Relaxed structures from a DFT study of interstitial H at the intrinsic stacking fault on (111) in ZnS (F-43m)

They can include metastable forms and reference structures, such as a clean host or a free molecule. Learned potentials proposed many of the starting structures, and made any amorphous part.

A guest at one site (HS96Zn96, charge +1), relaxed in r2SCAN:
193
Lattice="11.4345 -6.6017 0 0 13.2034 0 0 0 24.9151" pbc="T T T"
S 9.526 -3.305 2.318
S 3.813 -0.006 2.32
S 7.624 -0.004 2.322
S 11.433 -0.008 2.317
S 1.907 3.295 2.321
S 5.721 3.297 2.317
S 9.53 3.297 2.321
S 3.815 6.593 2.317
S 7.624 6.597 2.322
S 1.907 9.882 2.305
S 5.718 9.898 2.321
S 0 13.198 2.32
Zn 1.907 12.079 3.05
Zn 11.429 -4.404 3.073
Zn 5.72 -1.106 3.087
Zn 9.528 -1.106 3.085
Zn 3.818 2.198 3.073
Zn 7.625 2.196 3.086
Zn 1.907 5.499 3.073
Zn 5.72 5.496 3.085
Zn 9.527 5.496 3.087
Zn -0.001 8.793 3.081
Zn 3.814 8.793 3.081
Zn 7.623 8.798 3.086
S 11.429 -4.403 5.429
S 5.723 -1.107 5.433
S 9.53 -1.11 5.431
S 3.819 2.198 5.429
S 7.621 2.196 5.429
S 11.432 2.184 5.424
S 1.907 5.507 5.422
S 5.718 5.492 5.431
S 9.525 5.495 5.433
S 3.815 8.786 5.424
S 7.627 8.798 5.429
S 1.907 12.048 5.395
Zn 1.907 1.059 6.026
Zn 7.626 -2.21 6.206
Zn 5.727 1.089 6.199
Zn 9.525 1.093 6.191
Zn 0.013 4.409 6.171
Zn 3.8 4.409 6.171
Zn 7.621 4.392 6.206
Zn 11.419 4.379 6.188
Zn 1.907 7.707 6.203
Zn 5.723 7.695 6.191
Zn 9.521 7.69 6.199
Zn 3.829 10.981 6.188
S 1.907 0.759 8.418
S 9.527 -5.492 8.544
S 7.634 -2.198 8.547
S 11.397 -2.16 8.535
S 5.721 1.11 8.544
S 9.5 1.111 8.531
S 3.851 4.442 8.535
S 7.614 4.404 8.547
S 11.422 4.352 8.533
S 1.907 7.693 8.546
S 5.747 7.713 8.531
S 3.826 10.953 8.533
H 1.906 2.037 8.834
Zn 5.745 -3.309 9.34
Zn 7.623 -0.004 9.342
Zn 11.392 0.069 9.336
Zn 9.502 3.292 9.34
Zn 7.624 6.597 9.342
Zn 3.856 6.671 9.336
Zn 1.907 9.888 9.344
Zn 9.512 -3.305 9.372
Zn 3.94 -0.101 9.369
Zn 5.736 3.296 9.372
Zn 11.307 6.501 9.369
Zn 1.907 4.019 9.589
S 11.425 -6.597 11.672
S 5.72 -3.292 11.67
S 9.53 -3.292 11.69
S 3.822 0.005 11.672
S 7.624 0.007 11.673
S 11.433 0.015 11.67
S 1.907 3.345 11.734
S 5.717 3.309 11.69
S 9.527 3.309 11.67
S 3.814 6.616 11.67
S 7.624 6.609 11.673
S 1.907 9.912 11.671
Zn 1.907 1.077 12.448
Zn 9.517 -5.493 12.481
Zn 7.617 -2.19 12.474
Zn 11.398 -2.165 12.514
Zn 5.731 1.109 12.481
Zn 9.523 1.114 12.471
Zn 3.85 4.436 12.514
Zn 7.63 4.412 12.474
Zn 1.907 7.716 12.472
Zn 5.724 7.716 12.471
Zn -0.001 10.998 12.472
Zn 3.814 10.998 12.472
S 9.529 -5.492 14.802
S 3.811 -2.191 14.796
S 7.622 -2.191 14.8
S 11.428 -2.186 14.823
S 1.906 1.115 14.773
S 5.719 1.109 14.802
S 9.529 1.111 14.797
S 3.819 4.415 14.823
S 7.626 4.411 14.8
S 1.906 7.71 14.797
S 5.719 7.712 14.797
S 0.002 11.012 14.796
Zn 5.717 -3.291 15.585
Zn 9.52 -3.294 15.594
Zn 0.003 0.01 15.578
Zn 3.81 0.01 15.578
Zn 7.626 0.008 15.587
Zn 1.907 3.31 15.586
Zn 5.728 3.307 15.594
Zn 9.531 3.311 15.585
Zn -0.001 6.622 15.594
Zn 3.814 6.622 15.594
Zn 7.622 6.61 15.587
Zn 1.907 9.911 15.583
S 5.717 -3.294 17.909
S 9.527 -3.296 17.916
S 0.003 0.007 17.903
S 3.81 0.007 17.903
S 7.624 0.006 17.911
S 1.906 3.304 17.909
S 5.72 3.306 17.916
S 9.531 3.307 17.909
S 0 6.61 17.915
S 3.813 6.61 17.915
S 7.623 6.608 17.911
S 1.906 9.908 17.908
Zn 7.62 -4.396 18.692
Zn 1.906 -1.095 18.687
Zn 5.717 -1.093 18.685
Zn 9.529 -1.094 18.692
Zn 0 2.204 18.689
Zn 3.813 2.204 18.689
Zn 7.627 2.206 18.692
Zn 1.906 5.505 18.688
Zn 5.719 5.507 18.692
Zn 9.531 5.508 18.685
Zn 0.001 8.81 18.691
Zn 3.812 8.81 18.691
S 7.622 -4.399 21.021
S 1.906 -1.098 21.016
S 5.717 -1.097 21.015
S 9.529 -1.098 21.021
S 0.001 2.201 21.018
S 3.812 2.201 21.018
S 7.625 2.203 21.021
S 1.906 5.5 21.017
S 5.718 5.504 21.021
S 9.53 5.504 21.015
S 0.001 8.805 21.02
S 3.812 8.805 21.02
Zn 9.529 -5.5 21.791
Zn 3.813 -2.198 21.791
Zn 7.622 -2.198 21.792
Zn 1.907 1.101 21.792
Zn 5.719 1.102 21.791
Zn 9.53 1.102 21.794
Zn 0.001 4.401 21.791
Zn 3.812 4.401 21.791
Zn 7.625 4.404 21.792
Zn 1.906 7.701 21.788
Zn 5.717 7.704 21.794
Zn 0 11.006 21.791
S 3.813 -2.202 24.125
S 7.622 -2.201 24.127
S 1.906 1.097 24.128
S 5.719 1.098 24.127
S 9.529 1.099 24.128
S 0.001 4.397 24.126
S 3.812 4.397 24.126
S 7.625 4.4 24.127
S 1.906 7.694 24.122
S 5.718 7.701 24.128
S 9.528 7.7 24.127
S 0 11.001 24.125
Zn 5.718 -3.302 24.896
Zn 9.528 -3.303 24.892
Zn 3.814 -0.002 24.893
Zn 7.624 -0.002 24.897
Zn 1.907 3.298 24.894
Zn 5.72 3.299 24.892
Zn 9.53 3.299 24.896
Zn 0 6.598 24.892
Zn 3.813 6.598 24.892
Zn 7.623 6.6 24.897
Zn 1.907 9.895 24.882
Zn -0.001 13.201 24.893

A guest at one site (HS96Zn96, charge +1), relaxed in r2SCAN:
193
Lattice="11.4345 -6.6017 0 0 13.2034 0 0 0 24.9151" pbc="T T T"
S 5.714 -3.3 2.318
S 9.502 -3.283 2.298
S 0.001 0.002 2.315
S 3.812 0.002 2.315
S 7.622 0.005 2.318
S 11.433 -0.002 2.318
S 1.907 3.302 2.315
S 5.745 3.318 2.298
S 9.533 3.302 2.318
S 3.815 6.6 2.318
S 7.625 6.607 2.318
S 1.907 9.872 2.298
Zn 11.395 -4.376 3.017
Zn 3.853 2.226 3.018
Zn 1.907 12.058 3.017
Zn 5.723 -1.102 3.08
Zn 9.526 -1.091 3.091
Zn 7.632 2.201 3.091
Zn 11.43 2.195 3.091
Zn 1.907 5.509 3.08
Zn 5.721 5.511 3.091
Zn 9.524 5.5 3.08
Zn 3.818 8.797 3.091
Zn 7.615 8.802 3.091
S 7.626 -4.401 5.432
S 11.393 -4.375 5.393
S 5.731 -1.106 5.424
S 9.532 -1.1 5.432
Zn 1.907 1.102 5.448
S 3.855 2.226 5.393
S 7.622 2.201 5.432
S 1.907 5.518 5.424
S 5.716 5.502 5.432
S 9.517 5.496 5.424
S 0 8.806 5.432
S 3.813 8.806 5.432
S 1.907 12.056 5.393
Zn 3.851 -2.206 6.211
Zn 7.636 -2.206 6.218
Zn 5.743 1.072 6.211
Zn 9.53 1.102 6.21
Zn 0.014 4.439 6.211
Zn 3.799 4.439 6.211
Zn 7.612 4.396 6.218
Zn 11.397 4.396 6.211
Zn 1.907 7.717 6.218
Zn 5.718 7.704 6.21
Zn 9.504 7.674 6.211
H 1.907 1.102 7.556
S 9.524 -5.495 8.545
S 7.624 -2.199 8.55
S 11.428 -2.196 8.545
S 5.724 1.107 8.545
S 9.53 1.102 8.543
S 3.819 4.405 8.545
S 7.624 4.403 8.55
S 1.907 7.703 8.55
S 5.718 7.704 8.543
S 0.002 10.997 8.545
S 3.811 10.997 8.545
S 1.907 1.102 8.899
Zn 7.636 0 9.342
Zn 11.431 0.013 9.342
Zn 9.522 3.293 9.342
Zn 3.817 6.615 9.342
Zn 7.611 6.601 9.342
Zn 5.726 9.894 9.342
Zn 9.522 -3.295 9.353
Zn 3.942 -0.073 9.421
Zn 5.726 3.307 9.353
Zn 1.907 3.452 9.421
Zn 11.306 6.529 9.421
Zn 1.906 9.895 9.353
S 5.718 -3.3 11.672
S 9.53 -3.3 11.679
S 3.825 -0.006 11.723
S 7.625 0.002 11.672
S 1.906 3.317 11.723
S 5.717 3.302 11.679
S 9.529 3.302 11.672
S 0 6.604 11.672
S 3.813 6.604 11.672
S 7.623 6.603 11.672
S 11.423 6.596 11.723
S 1.906 9.905 11.679
Zn 7.621 -2.198 12.468
Zn 11.419 -2.186 12.489
Zn 1.906 1.102 12.496
Zn 5.738 1.109 12.489
Zn 9.53 1.102 12.466
Zn 3.828 4.416 12.489
Zn 7.626 4.404 12.467
Zn 11.432 4.382 12.489
Zn 1.906 7.701 12.468
Zn 5.718 7.704 12.466
Zn 9.51 7.711 12.489
Zn 3.816 10.984 12.489
S 9.525 -5.497 14.811
S 7.622 -2.198 14.796
S 11.431 -2.197 14.811
S 1.906 1.102 14.813
S 5.722 1.104 14.811
S 9.529 1.102 14.795
S 3.816 4.405 14.811
S 7.625 4.403 14.796
S 1.906 7.702 14.796
S 5.718 7.704 14.795
S 0.001 11 14.811
S 3.812 11 14.811
Zn 5.722 -3.303 15.584
Zn 9.524 -3.296 15.589
Zn 3.817 -0.001 15.586
Zn 7.629 0 15.584
Zn 1.906 3.308 15.586
Zn 5.723 3.306 15.589
Zn 9.526 3.299 15.584
Zn 0 6.608 15.584
Zn 3.813 6.608 15.584
Zn 7.619 6.602 15.584
Zn 11.431 6.601 15.586
Zn 1.906 9.898 15.589
S 5.719 -3.3 17.91
S 9.528 -3.299 17.914
S 0.001 0.001 17.912
S 3.812 0.001 17.912
S 7.625 0.001 17.91
S 1.907 3.303 17.912
S 5.719 3.303 17.914
S 9.528 3.301 17.91
S 0 6.605 17.91
S 3.813 6.605 17.91
S 7.622 6.603 17.91
S 1.906 9.903 17.914
Zn 7.623 -4.401 18.687
Zn 1.907 -1.099 18.685
Zn 5.719 -1.099 18.683
Zn 9.531 -1.098 18.687
Zn 0 2.202 18.685
Zn 3.813 2.202 18.685
Zn 7.624 2.201 18.687
Zn 1.907 5.504 18.683
Zn 5.717 5.504 18.687
Zn 9.528 5.502 18.683
Zn -0.001 8.804 18.687
Zn 3.814 8.804 18.687
S 7.623 -4.4 21.019
S 1.907 -1.099 21.018
S 5.717 -1.098 21.015
S 9.529 -1.098 21.019
S 0.001 2.202 21.018
S 3.812 2.202 21.018
S 7.624 2.202 21.019
S 1.907 5.502 21.015
S 5.718 5.504 21.019
S 9.531 5.504 21.015
S 0 8.803 21.019
S 3.813 8.803 21.019
Zn 9.529 -5.5 21.785
Zn 3.813 -2.199 21.785
Zn 7.621 -2.198 21.783
Zn 1.907 1.102 21.785
Zn 5.718 1.101 21.785
Zn 9.53 1.102 21.789
Zn 0.001 4.403 21.785
Zn 3.812 4.403 21.785
Zn 7.626 4.404 21.783
Zn 1.907 7.701 21.783
Zn 5.718 7.704 21.789
Zn 0 11.004 21.785
S 9.529 -5.499 24.123
S 3.812 -2.2 24.123
S 7.616 -2.194 24.119
S 1.907 1.102 24.124
S 5.719 1.103 24.123
S 9.53 1.102 24.126
S 0 4.403 24.123
S 3.813 4.403 24.123
S 7.632 4.407 24.119
S 1.907 7.695 24.119
S 5.718 7.704 24.126
S 0.001 11.003 24.123
Zn 5.717 -3.301 24.892
Zn 9.521 -3.294 24.871
Zn -0.001 0.001 24.881
Zn 3.814 0.001 24.881
Zn 7.624 0.003 24.892
Zn 1.907 3.304 24.881
Zn 5.727 3.307 24.871
Zn 9.531 3.301 24.892
Zn -0.001 6.603 24.892
Zn 3.814 6.603 24.892
Zn 7.623 6.605 24.892
Zn 1.907 9.894 24.871

A guest at one site (HS96Zn96, charge +1), relaxed in r2SCAN:
193
Lattice="11.4345 -6.6017 0 0 13.2034 0 0 0 24.9151" pbc="T T T"
Zn 9.527 -3.297 0.001
Zn 0.001 0.005 -0.002
Zn 3.812 0.005 -0.002
Zn 7.624 0.004 -0.002
Zn 1.906 3.304 -0.001
Zn 5.72 3.305 0.001
Zn 0 6.606 0
Zn 3.813 6.606 0
Zn 7.623 6.606 -0.002
Zn 1.906 9.912 0.002
S 5.717 -3.299 2.326
S 9.529 -3.301 2.33
S 0.001 0.002 2.327
S 3.812 0.002 2.327
S 7.625 0.001 2.328
S 1.906 3.301 2.329
S 5.719 3.301 2.33
S 9.531 3.302 2.326
S 0.001 6.601 2.329
S 3.812 6.601 2.329
S 7.623 6.602 2.327
S 1.906 9.906 2.33
Zn 7.622 -4.401 3.1
Zn 1.906 -1.097 3.101
Zn 5.718 -1.099 3.1
Zn 9.53 -1.1 3.103
Zn 0.001 2.201 3.102
Zn 3.812 2.201 3.102
Zn 7.626 2.201 3.1
Zn 1.907 5.501 3.103
Zn 5.718 5.501 3.103
Zn 9.529 5.502 3.1
Zn 0.001 8.802 3.099
Zn 3.812 8.802 3.099
S 1.906 -1.102 5.436
S 5.719 -1.103 5.435
S 9.531 -1.105 5.438
S 0.001 2.198 5.438
S 3.812 2.198 5.438
S 7.627 2.199 5.434
S 1.906 5.497 5.439
S 5.717 5.497 5.438
S 9.529 5.499 5.435
S 0.001 8.797 5.433
S 3.812 8.797 5.433
S 7.621 8.8 5.434
Zn 7.624 -2.204 6.204
Zn 1.906 1.098 6.204
Zn 5.722 1.099 6.199
Zn 9.53 1.096 6.204
Zn 0.001 4.398 6.208
Zn 3.812 4.398 6.208
Zn 7.624 4.398 6.204
Zn 1.906 7.699 6.203
Zn 5.717 7.698 6.204
Zn 9.526 7.701 6.199
Zn 0 10.997 6.196
Zn 3.813 10.997 6.196
S 7.626 -2.207 8.544
S 1.906 1.09 8.548
S 5.725 1.099 8.538
S 9.53 1.092 8.543
S 7.622 4.395 8.544
S 1.907 7.696 8.543
S 5.718 7.694 8.543
S 9.523 7.701 8.538
S -0.001 10.987 8.535
S 3.814 10.987 8.535
S 0.002 4.395 8.551
S 3.811 4.395 8.551
Zn 9.529 -3.305 9.317
Zn 3.826 -0.017 9.283
Zn 7.625 -0.007 9.313
Zn 1.907 3.294 9.311
Zn 5.718 3.296 9.318
Zn 9.526 3.292 9.31
Zn 0.002 6.599 9.313
Zn 3.811 6.599 9.313
Zn 7.623 6.594 9.313
Zn 11.421 6.585 9.283
Zn 1.907 9.896 9.312
Zn 5.722 9.894 9.31
S 3.842 -0.031 11.633
S 11.406 6.571 11.632
S 9.534 -3.304 11.67
S 7.623 -0.009 11.661
S 1.907 3.281 11.68
S 5.714 3.297 11.67
S 9.52 3.289 11.656
S 0.003 6.601 11.663
S 3.81 6.601 11.663
S 7.625 6.593 11.661
S 1.907 9.897 11.661
S 5.728 9.891 11.656
Zn 1.906 1.047 12.264
Zn 7.623 -2.205 12.441
Zn 5.724 1.096 12.432
Zn 9.524 1.093 12.431
Zn 0.002 4.404 12.415
Zn 3.811 4.405 12.415
Zn 7.625 4.397 12.441
Zn 11.425 4.375 12.428
Zn 1.907 7.701 12.441
Zn 5.723 7.695 12.431
Zn 9.523 7.698 12.432
Zn 3.823 10.977 12.428
S 1.906 0.76 14.666
S 9.528 -5.495 14.781
S 7.63 -2.197 14.785
S 11.396 -2.162 14.783
S 5.719 1.107 14.782
S 9.503 1.111 14.776
S 3.851 4.44 14.783
S 7.617 4.405 14.785
S 11.423 4.357 14.777
S 1.906 7.695 14.789
S 5.745 7.713 14.776
S 3.825 10.959 14.777
H 1.905 2.047 15.048
Zn 5.743 -3.308 15.58
Zn 9.505 -3.309 15.601
Zn 3.938 -0.095 15.617
Zn 7.623 -0.004 15.579
Zn 11.396 0.07 15.578
Zn 5.742 3.293 15.601
Zn 9.505 3.294 15.58
Zn 11.309 6.506 15.617
Zn 7.624 6.598 15.579
Zn 3.852 6.672 15.578
Zn 1.906 9.89 15.582
Zn 1.907 4.013 15.833
S 5.717 -3.291 17.906
S 9.518 -3.285 17.915
S 0.001 0.009 17.914
S 3.812 0.009 17.915
S 7.621 0.011 17.905
S 5.729 3.316 17.915
S 9.53 3.311 17.906
S 0 6.614 17.908
S 3.812 6.614 17.908
S 7.627 6.612 17.905
S 1.906 9.909 17.906
S 1.906 3.329 17.971
Zn 7.613 -4.396 18.703
Zn 11.395 -4.394 18.703
Zn 5.727 -1.096 18.706
Zn 9.524 -1.081 18.701
Zn 3.852 2.208 18.704
Zn 7.634 2.206 18.703
Zn 11.433 2.217 18.7
Zn 5.724 5.52 18.701
Zn 9.52 5.505 18.706
Zn 3.814 8.819 18.7
Zn 1.906 12.1 18.699
Zn 1.906 5.564 18.763
S 7.623 -4.394 21.024
S 1.906 -1.093 21.02
S 5.718 -1.092 21.025
S 9.529 -1.091 21.022
S 0.001 2.208 21.021
S 3.812 2.208 21.022
S 7.624 2.208 21.024
S 5.719 5.51 21.022
S 9.529 5.51 21.025
S 0 8.812 21.023
S 3.813 8.812 21.023
S 1.906 5.519 21.059
Zn 9.527 -5.494 21.81
Zn 3.813 -2.193 21.808
Zn 7.624 -2.194 21.809
Zn 11.426 -2.194 21.814
Zn 1.906 1.105 21.807
Zn 5.721 1.108 21.81
Zn 9.53 1.109 21.81
Zn 3.821 4.408 21.814
Zn 7.624 4.408 21.809
Zn 1.906 7.728 21.823
Zn 5.717 7.71 21.81
Zn 0 11.011 21.808
S 9.529 -5.496 24.134
S 3.812 -2.195 24.133
S 7.624 -2.196 24.134
S 1.906 1.105 24.131
S 5.718 1.105 24.134
S 9.53 1.105 24.134
S -0.001 4.404 24.137
S 3.814 4.404 24.137
S 7.624 4.406 24.134
S 1.906 7.711 24.144
S 5.717 7.706 24.134
S 0.001 11.009 24.133
Zn 5.717 -3.296 24.912
Zn 9.53 3.306 24.912

A guest at one site (HS96Zn96, charge +1), relaxed in r2SCAN:
193
Lattice="11.4345 -6.6017 0 0 13.2034 0 0 0 24.9151" pbc="T T T"
Zn 9.532 -3.301 -0.001
Zn 5.715 3.301 -0.001
Zn 1.906 9.907 -0.001
S 5.717 -3.3 2.324
S 9.532 -3.301 2.332
S 0.001 0.002 2.331
S 3.811 0.002 2.331
S 7.623 0.002 2.324
S 1.906 3.302 2.331
S 5.715 3.3 2.332
S 9.53 3.302 2.324
S 0 6.603 2.324
S 3.812 6.603 2.324
S 7.624 6.604 2.324
S 1.906 9.908 2.332
Zn 7.622 -4.399 3.092
Zn 1.906 -1.096 3.103
Zn 5.719 -1.1 3.093
Zn 9.528 -1.098 3.092
Zn 0.003 2.2 3.103
Zn 3.809 2.2 3.103
Zn 7.625 2.202 3.092
Zn 1.906 5.505 3.093
Zn 5.719 5.504 3.092
Zn 9.528 5.502 3.093
Zn 0 8.802 3.092
Zn 3.812 8.802 3.092
S 7.618 -4.396 5.43
S 1.906 -1.096 5.447
S 5.718 -1.099 5.431
S 9.524 -1.096 5.43
S 0.003 2.2 5.447
S 3.809 2.2 5.447
S 7.628 2.205 5.43
S 1.906 5.503 5.431
S 5.723 5.505 5.43
S 9.529 5.503 5.431
S 0.001 8.797 5.43
S 3.811 8.797 5.43
Zn 7.622 -2.199 6.201
Zn 11.429 -2.191 6.187
Zn 1.906 1.102 6.208
Zn 5.727 1.103 6.187
Zn 9.529 1.101 6.202
Zn 3.818 4.41 6.187
Zn 7.625 4.403 6.201
Zn 11.431 4.393 6.187
Zn 1.906 7.702 6.201
Zn 5.718 7.703 6.202
Zn 9.519 7.704 6.187
Zn 3.816 10.995 6.187
S 7.619 -2.197 8.542
S 11.415 -2.185 8.528
S 5.74 1.111 8.528
S 9.529 1.101 8.542
S 3.832 4.417 8.528
S 7.627 4.405 8.542
S 11.432 4.378 8.528
S 1.906 7.699 8.542
S 5.718 7.703 8.542
S 9.507 7.713 8.528
S 3.815 10.98 8.528
S 1.906 1.101 8.601
Zn 5.725 -3.307 9.322
Zn 9.521 -3.295 9.315
Zn 3.878 -0.037 9.256
Zn 7.633 -0.002 9.322
Zn 11.433 0.011 9.322
Zn 5.726 3.307 9.315
Zn 9.522 3.295 9.322
Zn 1.906 3.378 9.257
Zn 3.814 6.613 9.322
Zn 7.614 6.6 9.322
Zn 11.369 6.565 9.256
Zn 1.906 9.894 9.315
Zn 1.906 1.102 11.548
S 3.863 -0.028 11.631
S 1.906 3.361 11.632
S 11.384 6.573 11.631
S 5.718 -3.301 11.665
S 9.52 -3.294 11.66
S 7.625 0.002 11.665
S 5.727 3.307 11.66
S 9.529 3.301 11.665
S 0 6.604 11.665
S 3.813 6.604 11.665
S 7.622 6.603 11.665
S 1.906 9.894 11.66
Zn 9.503 -5.476 12.453
Zn 7.614 -2.194 12.457
Zn 11.401 -2.188 12.453
Zn 5.744 1.125 12.453
Zn 9.529 1.102 12.452
Zn 3.846 4.413 12.453
Zn 7.633 4.408 12.457
Zn 1.906 7.693 12.457
Zn 5.718 7.703 12.452
Zn 0.008 10.969 12.453
Zn 3.804 10.969 12.453
H 1.906 1.102 13.775
S 9.521 -5.496 14.788
S 7.624 -2.2 14.791
S 11.427 -2.194 14.788
S 5.726 1.106 14.788
S 9.529 1.102 14.788
S 3.82 4.408 14.788
S 7.623 4.402 14.791
S 1.906 7.704 14.791
S 5.718 7.703 14.788
S 0 10.995 14.788
S 3.812 10.995 14.788
S 1.906 1.102 15.118
Zn 9.523 -3.296 15.592
Zn 7.636 -0.003 15.582
Zn 11.432 0.015 15.582
Zn 5.724 3.306 15.592
Zn 9.519 3.293 15.582
Zn 3.815 6.616 15.582
Zn 7.611 6.599 15.582
Zn 1.906 9.896 15.592
Zn 5.728 9.895 15.582
Zn 3.935 -0.07 15.652
Zn 1.906 3.445 15.652
Zn 11.311 6.532 15.652
S 5.719 -3.3 17.908
S 9.527 -3.298 17.912
S 7.624 0.001 17.908
S 5.719 3.303 17.912
S 9.528 3.302 17.908
S 0.001 6.605 17.908
S 3.812 6.605 17.908
S 7.622 6.602 17.908
S 1.906 9.902 17.912
S 3.824 -0.005 17.953
S 1.906 3.316 17.953
S 11.423 6.596 17.953
Zn 11.422 -4.392 18.714
Zn 5.739 -1.111 18.719
Zn 9.531 -1.096 18.697
Zn 3.825 2.21 18.714
Zn 7.625 2.199 18.697
Zn 11.431 2.202 18.697
Zn 1.906 5.528 18.719
Zn 5.716 5.506 18.697
Zn 9.508 5.491 18.719
Zn 3.815 8.804 18.697
Zn 7.621 8.801 18.697
Zn 1.906 12.089 18.714
S 7.624 -4.401 21.022
S 1.906 -1.1 21.034
S 5.724 -1.102 21.038
S 9.531 -1.099 21.022
S -0.001 2.203 21.034
S 3.813 2.203 21.034
S 7.623 2.201 21.022
S 1.906 5.51 21.038
S 5.716 5.503 21.022
S 9.523 5.499 21.038
S 0 8.805 21.022
S 3.813 8.805 21.022
Zn 9.526 -5.501 21.81
Zn 3.814 -2.201 21.81
Zn 7.631 -2.203 21.81
Zn 1.906 1.102 21.811
Zn 5.721 1.101 21.81
Zn 9.529 1.102 21.802
Zn -0.001 4.406 21.81
Zn 3.813 4.406 21.81
Zn 7.616 4.398 21.81
Zn 11.433 4.4 21.81
Zn 1.906 7.712 21.81
Zn 5.718 7.703 21.802
S 9.529 -5.501 24.138
S 3.812 -2.199 24.137
S 7.627 -2.201 24.137
S 1.906 1.102 24.139
S 5.718 1.101 24.138
S 9.529 1.102 24.131
S 0.001 4.403 24.137
S 3.811 4.403 24.137
S 7.619 4.4 24.137
S 1.906 7.708 24.137
S 5.718 7.703 24.131
S 0 11.005 24.137
Zn 5.719 -3.3 24.907
Zn 0 0.001 24.912
Zn 3.812 0.001 24.912
Zn 7.625 0.001 24.907
Zn 1.906 3.302 24.912
Zn 9.528 3.301 24.907
Zn 0 6.605 24.907
Zn 3.812 6.605 24.907
Zn 7.622 6.602 24.907
